Relaxed structures from a DFT study of a Ga vacancy near the interface of Al2O3 on GaN(0001)

They can include metastable forms and reference structures, such as a clean host or a free molecule. Learned potentials proposed many of the starting structures, and made any amorphous part.

A periodic cell (Al52Ga74H4N75O79, charge +2, net moment 1 μB), relaxed in r2SCAN:
284
Lattice="11.4785 0 0 -0.4415 11.47 0 -0.3313 -0.3754 23.6772" pbc="T T T"
N 7.864 5.501 0.05
N 0.795 10.094 0.043
N 8.743 2.464 0.112
N 2.53 4.009 0.087
N 10.953 4.793 0.13
N 6.541 0.181 0.228
N 0.338 1.696 0.187
N 4.752 6.267 0.163
N 6.965 8.558 0.156
N 3.909 9.372 0.187
N 1.686 7.07 0.254
N 10.047 7.837 0.304
N 9.153 10.891 0.294
Ga 5.161 1.49 0.666
Ga 2.161 2.199 0.692
Ga 7.357 3.741 0.667
Ga 4.315 4.476 0.746
Ga 2.549 10.634 0.731
Ga 8.299 0.742 0.841
Ga 10.475 3.015 0.759
Ga 1.227 5.248 0.788
Ga 9.577 6.009 0.801
Ga 6.555 6.755 0.762
Ga 3.489 7.579 0.8
Ga 0.345 8.365 0.828
Ga 5.673 9.838 0.811
Ga 10.967 11.348 0.782
Ga 8.684 9.087 0.883
N 5.19 1.46 2.665
N 2.114 2.218 2.669
N 10.502 2.987 2.72
N 7.398 3.743 2.679
N 4.311 4.505 2.715
N 1.231 5.274 2.736
N 6.532 6.801 2.731
N 3.447 7.577 2.744
N 2.548 10.641 2.704
N 10.955 11.397 2.735
N 8.286 0.713 2.777
N 9.614 6.029 2.765
N 0.358 8.346 2.778
N 8.724 9.105 2.82
N 5.653 9.874 2.756
Ga 3.436 0.959 3.322
Ga 0.358 1.721 3.341
Ga 5.642 3.233 3.325
Ga 2.554 3.991 3.346
Ga 7.836 5.511 3.343
Ga 4.767 6.285 3.344
Ga 3.875 9.372 3.344
Ga 6.508 0.204 3.354
Ga 8.729 2.504 3.361
Ga 10.95 4.76 3.366
Ga 1.689 7.05 3.359
Ga 10.059 7.817 3.369
Ga 6.948 8.581 3.383
Ga 0.803 10.14 3.368
Ga 9.179 10.911 3.365
N 6.518 0.205 5.318
N 3.428 0.971 5.292
N 0.351 1.726 5.314
N 8.743 2.498 5.334
N 5.644 3.25 5.299
N 2.543 4.005 5.314
N 10.95 4.764 5.335
N 7.844 5.535 5.313
N 4.769 6.308 5.308
N 1.687 7.047 5.314
N 6.955 8.606 5.343
N 3.872 9.377 5.305
N 0.793 10.146 5.331
N 9.181 10.918 5.33
N 10.062 7.829 5.367
Ga 11.385 -0.044 5.94
Ga 8.282 0.714 5.945
Ga 5.186 1.477 5.933
Ga 7.402 3.758 5.945
Ga 4.312 4.524 5.92
Ga 9.606 6.01 5.905
Ga 6.528 6.812 5.944
Ga 3.448 7.586 5.929
Ga 0.395 8.341 5.875
Ga 8.717 9.143 5.894
Ga 5.628 9.896 5.941
Ga 2.572 10.665 5.923
Ga 2.11 2.232 5.964
Ga 10.512 2.986 5.973
Ga 1.233 5.276 5.974
N -0.086 -0.051 7.926
N 8.293 0.697 7.916
N 5.171 1.483 7.89
N 2.096 2.236 7.94
N 7.418 3.778 7.911
N 4.302 4.547 7.872
N 1.209 5.288 7.948
N 9.614 6.047 7.925
N 6.553 6.839 7.906
N 3.438 7.605 7.875
N 0.39 8.342 7.863
N 8.751 9.144 7.91
N 5.633 9.907 7.904
N 2.559 10.669 7.892
N 10.52 2.989 7.957
Ga 10.088 7.847 8.133
Ga 0.806 10.133 8.395
Ga 6.501 0.233 8.531
Ga 8.735 2.485 8.527
Ga 5.622 3.272 8.485
Ga 4.764 6.33 8.495
Ga 6.964 8.639 8.496
Ga 3.861 9.379 8.52
Ga 3.422 0.973 8.574
Ga 0.36 1.709 8.613
Ga 2.562 4.021 8.564
Ga 10.925 4.782 8.586
Ga 7.845 5.559 8.565
Ga 1.704 7.069 8.582
Ga 9.196 10.926 8.555
N 5.604 3.287 10.411
N 4.796 6.358 10.418
N 6.976 8.695 10.44
N 6.467 0.276 10.485
N 3.363 0.949 10.539
N 8.737 2.487 10.476
N 2.568 4.027 10.531
N 7.843 5.569 10.544
N 1.734 7.071 10.492
N 3.829 9.399 10.471
N 0.85 9.882 10.46
N 9.236 10.926 10.521
N 0.358 1.64 10.633
N 10.877 4.778 10.582
N 0.343 8.821 10.81
Ga 7.342 3.715 11.045
Ga 5.582 9.958 11.049
Ga 4.357 4.599 11.082
Ga 1.224 5.347 11.077
Ga 6.504 6.883 11.104
Ga 3.449 7.604 11.116
Ga 8.221 0.751 11.169
Ga 5.127 1.558 11.161
Ga 10.482 2.922 11.162
Ga 2.133 2.275 11.253
Ga 8.513 9.378 11.268
Ga 2.625 10.661 11.27
Ga -0.163 -0.064 11.41
Ga 9.464 5.63 11.53
H 8.318 0.518 12.686
O 6.674 7.4 12.839
O 9.199 8.808 12.808
O 4.812 1.953 12.921
O 7.318 3.381 12.861
O 4.781 4.782 12.917
O 1.066 5.042 12.879
O 3.936 7.503 12.89
O 5.383 9.981 12.87
O -0.158 10.737 13.039
O 1.819 2.469 13.084
O 10.352 3.034 13.07
O 2.604 10.863 13.112
O 9.018 6.011 13.232
O 0.23 7.817 13.578
Al 8.216 7.634 13.738
Al 5.594 3.311 13.762
Al 5.352 8.353 13.829
Al 8.681 2.9 13.932
Al 0.468 3.612 13.852
Al 4.046 6.066 13.94
Al 4.216 10.846 13.95
Al 0.851 6.342 14.076
Al 10.743 9.195 14.071
Al 1.62 -0.214 14.347
Al 2.816 2.458 14.588
O 8.64 1.286 14.698
O 2.484 6.121 14.81
O -0.307 5.136 14.879
O 7 8.613 14.857
O 5.511 0.469 15.007
O 4.143 3.599 15.017
O 5.14 6.853 15.043
O 4.292 9.393 14.977
O 0.357 0.878 15.084
Al 9.323 5.68 15.059
O 9.469 10.207 15.12
O 3.003 0.797 15.243
O 6.675 2.943 15.206
O 9.5 7.552 15.15
O 8.969 3.955 15.258
O 0.749 9.807 15.299
Al 10.121 0.478 15.358
O 1.355 3.177 15.417
Al 7.024 1.135 15.584
O 7.506 5.88 15.741
Al 8.011 9.611 15.944
Al 6.519 7.306 16.162
Al 7.437 4.162 16.357
Al 4.491 0.838 16.516
Al 2.431 6.474 16.546
O 7.303 11.083 16.536
Al 0.598 1.946 16.644
Al -0.142 4.997 16.675
Al 4.064 9.139 16.669
Al 4.34 3.955 16.76
O 2.564 8.215 16.828
O 10.306 1.367 16.857
O 0.76 6.424 16.91
Al 0.99 9.157 16.903
O 9.745 5.785 16.988
Al 9.6 7.576 17.071
O 7.956 8.276 17.125
O 6.16 1.408 17.195
O 3.818 2.358 17.302
O 5.916 4.471 17.41
O 5.309 8.022 17.357
O 10.772 8.876 17.417
O -0.069 3.485 17.545
O 3.245 5.206 17.455
O 3.963 10.741 17.45
O 8.501 3.782 17.822
Al 9.584 2.431 18.045
Al 7.168 0.344 18.072
O 1.498 1.351 18.088
O 1.56 9.851 18.496
Al 9.06 5.322 18.727
O 8.496 1.169 18.776
Al 3.321 2.318 18.999
O 9.698 7.201 19.003
Al 5.067 7.664 19.081
Al 10.277 9.296 19.11
Al 1.528 -0.024 19.215
Al 5.891 4.627 19.238
O 5.906 10.77 19.23
O -0.63 11.003 19.317
Al 0.304 3.439 19.426
O 2.125 3.654 19.358
Al 2.922 5.307 19.394
O 3.742 8.803 19.428
O 8.684 10.103 19.358
Al 4.089 10.644 19.359
O 10.568 2.162 19.539
O 10.713 4.94 19.474
O 4.647 6 19.457
O 1.673 6.633 19.468
O 3.392 0.599 19.604
Al 9.859 0.476 19.697
O 4.807 3.259 19.694
O 7.534 5.205 19.724
Al 1.938 8.437 19.662
Al -0.193 6.655 19.826
O 6.5 8.078 19.944
Al 7.113 9.671 19.863
O 0.107 8.491 20.082
O 1.576 -0.278 21.146
O 0.534 3.608 21.335
O 3.038 5.126 21.312
O 3.98 10.62 21.324
O 9.319 0.617 21.428
O 6.728 2.071 21.359
O 5.809 4.762 21.539
O 2.033 8.649 21.48
O 3.402 2.279 21.561
Al 5.24 2.929 21.569
O 8.961 3.853 21.589
O 10.785 6.316 21.569
O 7.236 9.753 21.637
Al 3.165 0.453 21.674
Al 7.605 5.13 21.657
O 8.024 6.918 21.74
O 4.829 7.642 21.75
O 10.027 9.26 21.757
Al 0.469 9.594 21.765
Al 8.348 2.125 21.895
Al 2.234 3.634 21.876
Al 10.605 4.518 21.919
Al 6.631 8.065 21.888
Al 4.478 5.893 21.97
Al 3.664 9.003 22.006
Al 9.631 7.525 22.149
Al 8.757 10.469 22.149
H -0.015 1.303 22.843
H 6.245 -0.218 22.883
H 1.346 6.725 22.91
N 3.095 0.516 23.654
N 5.262 2.87 23.657

A periodic cell (Al52Ga74H4N75O79, charge +2, net moment 1 μB), relaxed in r2SCAN:
284
Lattice="11.4785 0 0 -0.4415 11.47 0 -0.3313 -0.3754 23.6772" pbc="T T T"
N 7.858 5.502 0.045
N 0.792 10.095 0.047
N 8.738 2.466 0.111
N 2.524 4.011 0.087
N 10.95 4.793 0.127
N 6.537 0.181 0.227
N 0.333 1.694 0.195
N 4.748 6.268 0.164
N 6.96 8.558 0.154
N 3.902 9.372 0.194
N 1.68 7.069 0.256
N 10.045 7.838 0.302
N 9.152 10.894 0.296
Ga 5.158 1.491 0.665
Ga 2.157 2.201 0.691
Ga 7.352 3.743 0.666
Ga 4.311 4.475 0.745
Ga 2.542 10.634 0.739
Ga 8.295 0.744 0.839
Ga 10.47 3.018 0.759
Ga 1.221 5.248 0.792
Ga 9.572 6.008 0.796
Ga 6.551 6.754 0.763
Ga 3.483 7.576 0.803
Ga 0.341 8.366 0.831
Ga 5.67 9.838 0.812
Ga 10.965 11.345 0.793
Ga 8.679 9.088 0.878
N 5.184 1.457 2.664
N 2.11 2.216 2.669
N 10.497 2.988 2.72
N 7.393 3.741 2.678
N 4.305 4.5 2.714
N 1.224 5.272 2.741
N 6.528 6.797 2.731
N 3.438 7.571 2.748
N 2.537 10.636 2.72
N 8.28 0.711 2.774
N 9.608 6.024 2.754
N 0.353 8.344 2.782
N 8.717 9.102 2.809
N 5.649 9.871 2.756
N 10.953 11.39 2.752
Ga 3.432 0.959 3.32
Ga 0.353 1.724 3.336
Ga 5.638 3.23 3.324
Ga 2.548 3.989 3.347
Ga 7.835 5.509 3.347
Ga 4.762 6.28 3.344
Ga 3.874 9.364 3.341
Ga 6.503 0.201 3.353
Ga 8.724 2.502 3.359
Ga 10.939 4.762 3.374
Ga 1.68 7.047 3.368
Ga 10.049 7.811 3.36
Ga 6.947 8.577 3.384
Ga 0.794 10.126 3.391
Ga 9.166 10.902 3.362
N 6.511 0.2 5.315
N 3.424 0.968 5.295
N 0.346 1.733 5.309
N 8.74 2.49 5.331
N 5.641 3.243 5.298
N 2.538 3.996 5.316
N 10.938 4.77 5.343
N 7.845 5.531 5.313
N 4.759 6.301 5.305
N 1.673 7.042 5.327
N 10.045 7.819 5.33
N 6.957 8.598 5.34
N 3.875 9.364 5.303
N 9.165 10.905 5.325
N 0.781 10.123 5.39
Ga 11.353 -0.026 5.907
Ga 8.274 0.708 5.943
Ga 5.187 1.472 5.937
Ga 7.401 3.756 5.943
Ga 4.309 4.516 5.92
Ga 9.601 6.032 5.941
Ga 6.524 6.803 5.937
Ga 3.44 7.576 5.931
Ga 0.337 8.285 5.905
Ga 8.728 9.116 5.916
Ga 5.635 9.886 5.938
Ga 2.593 10.659 5.899
Ga 2.104 2.226 5.968
Ga 10.502 2.992 5.975
Ga 1.226 5.264 5.978
N -0.1 -0.041 7.916
N 8.289 0.696 7.912
N 5.168 1.468 7.896
N 2.092 2.219 7.946
N 7.414 3.765 7.904
N 4.3 4.531 7.872
N 1.21 5.272 7.948
N 9.607 6.055 7.931
N 6.544 6.826 7.891
N 3.433 7.595 7.877
N 0.334 8.306 7.922
N 8.741 9.143 7.89
N 5.625 9.902 7.898
N 2.563 10.654 7.902
N 10.519 2.984 7.957
Ga 0.784 10.119 8.101
Ga 6.505 0.221 8.536
Ga 8.733 2.48 8.53
Ga 5.626 3.261 8.487
Ga 4.766 6.315 8.49
Ga 10.023 7.844 8.475
Ga 6.959 8.626 8.48
Ga 3.872 9.359 8.525
Ga 9.181 10.915 8.547
Ga 3.42 0.966 8.581
Ga 0.353 1.711 8.628
Ga 2.563 4.007 8.565
Ga 10.916 4.786 8.58
Ga 7.841 5.547 8.557
Ga 1.705 7.05 8.59
N 5.621 3.273 10.412
N 4.814 6.332 10.412
N 7.001 8.666 10.417
N 6.487 0.257 10.493
N 3.379 0.935 10.546
N 8.745 2.465 10.475
N 2.585 3.987 10.53
N 7.834 5.542 10.531
N 1.794 7.002 10.492
N 3.875 9.374 10.474
N 9.25 10.887 10.506
N 0.349 1.653 10.649
N 10.884 4.791 10.573
N 0.874 9.731 10.843
N 0.397 8.706 10.901
Ga 7.365 3.707 11.05
Ga 4.369 4.579 11.081
Ga 1.243 5.304 11.067
Ga 6.518 6.869 11.09
Ga 3.484 7.572 11.112
Ga 8.726 9.152 11.079
Ga 5.666 9.924 11.061
Ga 8.247 0.706 11.17
Ga 5.163 1.555 11.164
Ga 10.469 2.962 11.161
Ga 2.136 2.253 11.268
Ga 2.792 10.676 11.314
Ga 9.486 5.771 11.449
Ga 11.211 0.024 11.488
H 8.4 0.551 12.691
O 6.659 7.407 12.826
O 9.193 8.856 12.806
O 4.828 1.934 12.922
O 7.32 3.368 12.865
O 4.782 4.774 12.917
O 1.086 5.03 12.873
O 3.933 7.501 12.893
O 5.362 9.988 12.869
O 1.823 2.453 13.096
O 10.367 3.019 13.075
O -0.176 10.768 13.057
O 2.61 10.858 13.128
O 9.027 6.055 13.19
O 0.239 7.833 13.502
Al 8.207 7.669 13.703
Al 5.599 3.304 13.762
Al 0.473 3.616 13.85
Al 5.345 8.356 13.825
Al 8.696 2.904 13.923
Al 4.048 6.061 13.939
Al 0.857 6.358 14.039
Al 4.225 10.86 13.974
Al 10.697 9.162 14.082
Al 1.607 -0.223 14.365
Al 2.81 2.453 14.605
O 8.643 1.303 14.719
O 2.478 6.136 14.801
O 6.996 8.625 14.847
O -0.301 5.163 14.862
O 5.52 0.481 15.025
O 4.137 3.597 15.014
Al 9.329 5.707 15.016
O 5.135 6.855 15.044
O 4.297 9.399 14.985
O 0.363 0.868 15.122
O 9.534 7.591 15.124
O 9.46 10.22 15.135
O 3.008 0.786 15.248
O 6.67 2.959 15.217
O 8.972 3.983 15.233
O 0.739 9.778 15.29
Al 10.12 0.485 15.379
O 1.348 3.18 15.418
Al 7.028 1.157 15.601
O 7.518 5.905 15.712
Al 7.997 9.627 15.942
Al 6.52 7.315 16.151
Al 7.446 4.19 16.338
Al 4.497 0.845 16.528
Al 2.427 6.482 16.538
O 7.298 11.096 16.549
Al 0.592 1.962 16.659
Al -0.149 5.019 16.663
Al 4.068 9.145 16.677
Al 4.344 3.965 16.756
O 2.569 8.22 16.832
O 10.302 1.385 16.871
O 0.755 6.446 16.907
Al 0.988 9.152 16.904
O 9.74 5.806 16.972
Al 9.604 7.593 17.06
O 7.958 8.282 17.109
O 6.158 1.423 17.212
O 3.814 2.367 17.297
O 5.92 4.495 17.399
O 3.242 5.213 17.447
O 5.316 8.03 17.356
O 10.77 8.891 17.42
O -0.066 3.508 17.541
O 3.968 10.748 17.458
O 8.502 3.803 17.806
Al 7.164 0.355 18.086
O 1.5 1.371 18.104
Al 9.572 2.448 18.053
O 1.559 9.859 18.494
Al 9.057 5.342 18.718
O 8.49 1.186 18.788
Al 3.308 2.324 18.993
O 9.695 7.212 18.998
Al 5.068 7.67 19.079
Al 10.275 9.307 19.112
Al 1.528 -0.018 19.219
Al 5.889 4.635 19.229
O 5.905 10.779 19.242
O -0.631 11.014 19.317
Al 0.302 3.455 19.421
O 2.123 3.668 19.356
Al 2.921 5.316 19.391
O 3.742 8.809 19.427
O 8.681 10.114 19.356
Al 4.089 10.65 19.366
O 10.565 2.179 19.538
O 10.706 4.953 19.469
O 4.644 6.007 19.452
O 1.671 6.641 19.467
O 3.391 0.605 19.606
Al 9.859 0.489 19.698
O 4.802 3.267 19.686
O 7.532 5.212 19.719
Al 1.938 8.443 19.662
Al -0.195 6.664 19.823
O 6.499 8.085 19.945
Al 7.113 9.678 19.868
O 0.106 8.5 20.081
O 1.574 -0.274 21.149
O 0.531 3.618 21.331
O 3.035 5.133 21.311
O 3.976 10.623 21.329
O 9.32 0.624 21.429
O 6.724 2.076 21.356
O 5.805 4.767 21.536
O 2.031 8.653 21.482
O 3.398 2.285 21.561
Al 5.236 2.935 21.563
O 8.957 3.858 21.587
O 10.783 6.322 21.567
O 7.238 9.757 21.64
Al 3.162 0.458 21.678
Al 7.601 5.133 21.653
O 8.022 6.922 21.738
O 4.825 7.647 21.751
O 10.027 9.265 21.756
Al 0.468 9.597 21.767
Al 8.344 2.131 21.893
Al 2.231 3.641 21.875
Al 10.601 4.523 21.917
Al 6.629 8.068 21.888
Al 4.475 5.897 21.972
Al 3.659 9.006 22.012
Al 9.629 7.529 22.148
Al 8.759 10.475 22.151
H 6.24 -0.219 22.882
H -0.023 1.295 22.85
H 1.34 6.723 22.912
N 3.091 0.516 23.659
N 5.257 2.871 23.656

A periodic cell (Al52Ga74H4N75O79, net moment 1 μB), relaxed in r2SCAN:
284
Lattice="11.4785 0 0 -0.4415 11.47 0 -0.3313 -0.3754 23.6772" pbc="T T T"
N 7.859 5.498 0.043
N 0.789 10.092 0.038
N 8.739 2.459 0.112
N 2.522 4.007 0.093
N 10.951 4.79 0.124
N 6.536 0.177 0.229
N 0.332 1.691 0.194
N 4.746 6.265 0.162
N 6.96 8.555 0.151
N 3.901 9.369 0.19
N 1.68 7.065 0.252
N 10.043 7.833 0.293
N 9.149 10.889 0.287
Ga 5.155 1.487 0.674
Ga 2.155 2.195 0.704
Ga 7.353 3.739 0.675
Ga 2.539 10.63 0.744
Ga 8.296 0.736 0.847
Ga 10.471 3.015 0.768
Ga 4.309 4.474 0.753
Ga 1.218 5.248 0.804
Ga 9.573 6.006 0.802
Ga 6.551 6.751 0.769
Ga 3.48 7.574 0.811
Ga 0.339 8.362 0.83
Ga 5.667 9.832 0.819
Ga 10.962 11.341 0.795
Ga 8.68 9.083 0.882
N 5.182 1.454 2.666
N 2.109 2.214 2.675
N 10.498 2.987 2.722
N 7.392 3.74 2.678
N 4.303 4.5 2.715
N 1.222 5.276 2.747
N 6.526 6.796 2.731
N 2.535 10.634 2.712
N 10.951 11.388 2.743
N 8.283 0.706 2.776
N 9.607 6.025 2.752
N 3.432 7.572 2.751
N 0.35 8.343 2.767
N 8.718 9.101 2.805
N 5.647 9.868 2.757
Ga 3.429 0.951 3.339
Ga 5.636 3.228 3.335
Ga 6.504 0.198 3.364
Ga 0.35 1.715 3.354
Ga 8.724 2.498 3.369
Ga 2.545 3.99 3.36
Ga 10.936 4.764 3.391
Ga 7.837 5.511 3.362
Ga 4.758 6.284 3.356
Ga 1.669 7.057 3.393
Ga 10.053 7.812 3.38
Ga 6.95 8.578 3.398
Ga 3.868 9.367 3.36
Ga 0.791 10.121 3.402
Ga 9.173 10.896 3.386
N 6.514 0.2 5.316
N 3.421 0.961 5.302
N 0.345 1.722 5.316
N 8.739 2.488 5.329
N 5.639 3.243 5.298
N 2.535 4.002 5.319
N 10.933 4.774 5.348
N 7.847 5.534 5.317
N 4.751 6.306 5.308
N 1.656 7.062 5.343
N 10.051 7.822 5.328
N 6.958 8.601 5.34
N 3.868 9.374 5.31
N 9.178 10.9 5.336
N 0.779 10.118 5.359
Ga 5.185 1.467 5.949
Ga 4.307 4.519 5.932
Ga 6.521 6.808 5.947
Ga 3.428 7.587 5.947
Ga 2.557 10.65 5.948
Ga 11.38 -0.052 5.959
Ga 8.284 0.7 5.957
Ga 2.103 2.226 5.978
Ga 10.505 2.99 5.983
Ga 7.403 3.756 5.951
Ga 1.221 5.279 5.99
Ga 9.604 6.052 5.98
Ga 0.32 8.32 5.987
Ga 8.739 9.106 5.955
Ga 5.632 9.886 5.953
N -0.08 -0.05 7.926
N 8.296 0.693 7.914
N 5.176 1.471 7.899
N 2.096 2.231 7.946
N 7.413 3.758 7.901
N 4.302 4.536 7.877
N 1.211 5.287 7.95
N 9.601 6.067 7.94
N 6.533 6.828 7.887
N 3.423 7.607 7.885
N 8.747 9.125 7.895
N 5.628 9.905 7.902
N 2.55 10.659 7.908
N 10.519 2.988 7.953
N 0.299 8.323 7.956
Ga 0.789 10.111 8.428
Ga 8.737 2.476 8.54
Ga 5.629 3.263 8.501
Ga 4.756 6.329 8.498
Ga 6.969 8.63 8.499
Ga 3.869 9.378 8.543
Ga 6.514 0.22 8.551
Ga 3.423 0.966 8.585
Ga 0.351 1.708 8.626
Ga 2.558 4.02 8.569
Ga 10.91 4.796 8.582
Ga 7.834 5.548 8.556
Ga 1.673 7.085 8.598
Ga 9.194 10.897 8.55
Ga 10.008 7.834 8.692
N 5.63 3.279 10.423
N 4.794 6.348 10.416
N 7.026 8.664 10.424
N 6.508 0.258 10.504
N 3.399 0.967 10.546
N 8.753 2.45 10.48
N 2.578 4.021 10.532
N 7.809 5.53 10.515
N 1.757 7.065 10.502
N 3.888 9.401 10.49
N 0.938 9.941 10.486
N 9.267 10.828 10.498
N 0.354 1.666 10.64
N 10.878 4.812 10.561
N 0.475 8.896 10.932
Ga 8.916 8.948 10.958
Ga 10.469 2.988 11.149
Ga 7.389 3.716 11.055
Ga 4.373 4.591 11.075
Ga 1.222 5.345 11.055
Ga 6.517 6.883 11.071
Ga 3.467 7.606 11.11
Ga 5.696 9.914 11.058
Ga 8.3 0.647 11.161
Ga 5.174 1.551 11.169
Ga 2.138 2.272 11.248
Ga 9.506 6.004 11.3
Ga 2.69 10.679 11.272
Ga 11.289 -0.051 11.392
H 8.427 0.572 12.69
O 6.652 7.392 12.827
O 9.202 8.902 12.805
O 4.839 1.948 12.931
O 7.324 3.372 12.877
O 4.778 4.778 12.918
O 1.086 5.053 12.869
O 3.919 7.497 12.897
O 5.391 9.972 12.872
O -0.148 10.777 13.037
O 1.834 2.484 13.089
O 10.381 3.016 13.071
O 9.04 6.091 13.124
O 2.625 10.894 13.122
O 0.243 7.861 13.63
Al 8.222 7.694 13.657
Al 5.609 3.318 13.752
Al 0.474 3.626 13.828
Al 5.348 8.342 13.807
Al 8.722 2.897 13.89
Al 4.035 6.058 13.939
Al 4.239 10.836 13.936
Al 0.849 6.361 14.047
Al 10.694 9.235 13.982
Al 1.625 -0.184 14.336
Al 2.81 2.492 14.597
O 8.637 1.315 14.73
O 2.468 6.126 14.817
O 6.989 8.62 14.844
O -0.323 5.168 14.851
Al 9.3 5.707 14.944
O 5.504 0.461 15.017
O 4.131 3.633 15.019
O 5.124 6.851 15.045
O 4.283 9.386 14.97
O 0.35 0.913 15.074
O 9.469 7.553 15.133
O 9.476 10.219 15.131
O 6.637 2.954 15.237
O 8.958 3.982 15.21
O 2.986 0.843 15.269
O 0.786 9.871 15.321
Al 10.122 0.487 15.354
O 1.339 3.211 15.421
Al 7.01 1.154 15.586
O 7.493 5.881 15.725
Al 8.005 9.616 15.921
Al 6.518 7.312 16.132
Al 7.446 4.176 16.335
Al 4.475 0.839 16.508
O 7.294 11.083 16.53
Al 0.595 1.949 16.634
Al -0.183 4.983 16.639
Al 2.408 6.457 16.551
Al 4.049 9.127 16.654
Al 4.356 3.966 16.757
O 2.545 8.201 16.842
O 10.314 1.336 16.877
Al 0.993 9.188 16.894
O 9.724 5.788 16.987
O 0.757 6.359 16.97
Al 9.593 7.574 17.021
O 7.956 8.289 17.116
O 6.143 1.398 17.206
O 3.823 2.372 17.303
O 5.306 8.025 17.349
O 5.925 4.481 17.421
O 10.784 8.856 17.406
O 3.948 10.733 17.444
O -0.107 3.475 17.537
O 3.261 5.212 17.464
O 8.501 3.773 17.803
Al 9.587 2.426 18.037
Al 7.164 0.334 18.064
O 1.495 1.366 18.097
O 1.564 9.86 18.503
Al 9.058 5.325 18.706
O 8.488 1.165 18.774
Al 3.307 2.321 18.988
O 9.696 7.212 19.007
Al 5.064 7.662 19.067
Al 10.266 9.27 19.094
Al 1.518 -0.021 19.215
Al 5.89 4.627 19.238
O 5.899 10.763 19.226
O 2.115 3.66 19.348
Al 4.078 10.641 19.345
O -0.636 10.988 19.306
Al 0.294 3.438 19.415
Al 2.922 5.306 19.389
O 3.74 8.799 19.428
O 8.679 10.096 19.354
O 10.564 2.155 19.541
O 10.701 4.935 19.479
O 4.647 6.003 19.469
O 1.678 6.633 19.487
O 3.389 0.603 19.603
Al 9.853 0.466 19.686
O 4.797 3.263 19.7
O 7.538 5.196 19.723
Al 1.935 8.437 19.659
Al -0.194 6.651 19.811
O 6.492 8.072 19.942
Al 7.107 9.663 19.855
O 0.107 8.49 20.078
O 1.566 -0.272 21.144
O 0.532 3.604 21.331
O 3.037 5.117 21.314
O 3.972 10.62 21.323
O 9.312 0.611 21.421
O 6.723 2.073 21.359
O 5.807 4.763 21.539
O 2.029 8.656 21.478
O 3.393 2.277 21.566
Al 5.233 2.93 21.571
O 8.959 3.848 21.59
O 10.785 6.314 21.562
O 7.232 9.749 21.629
Al 3.158 0.452 21.677
Al 7.604 5.126 21.657
O 8.02 6.916 21.734
O 4.822 7.643 21.754
O 10.023 9.257 21.75
Al 0.463 9.594 21.761
Al 8.345 2.122 21.896
Al 2.228 3.632 21.885
Al 10.604 4.516 21.914
Al 6.625 8.062 21.888
Al 4.474 5.893 21.97
Al 3.658 9.004 22.011
Al 9.629 7.521 22.142
Al 8.753 10.465 22.146
H -0.02 1.296 22.849
H 6.239 -0.222 22.884
H 1.342 6.714 22.908
N 3.089 0.511 23.656
N 5.255 2.867 23.656
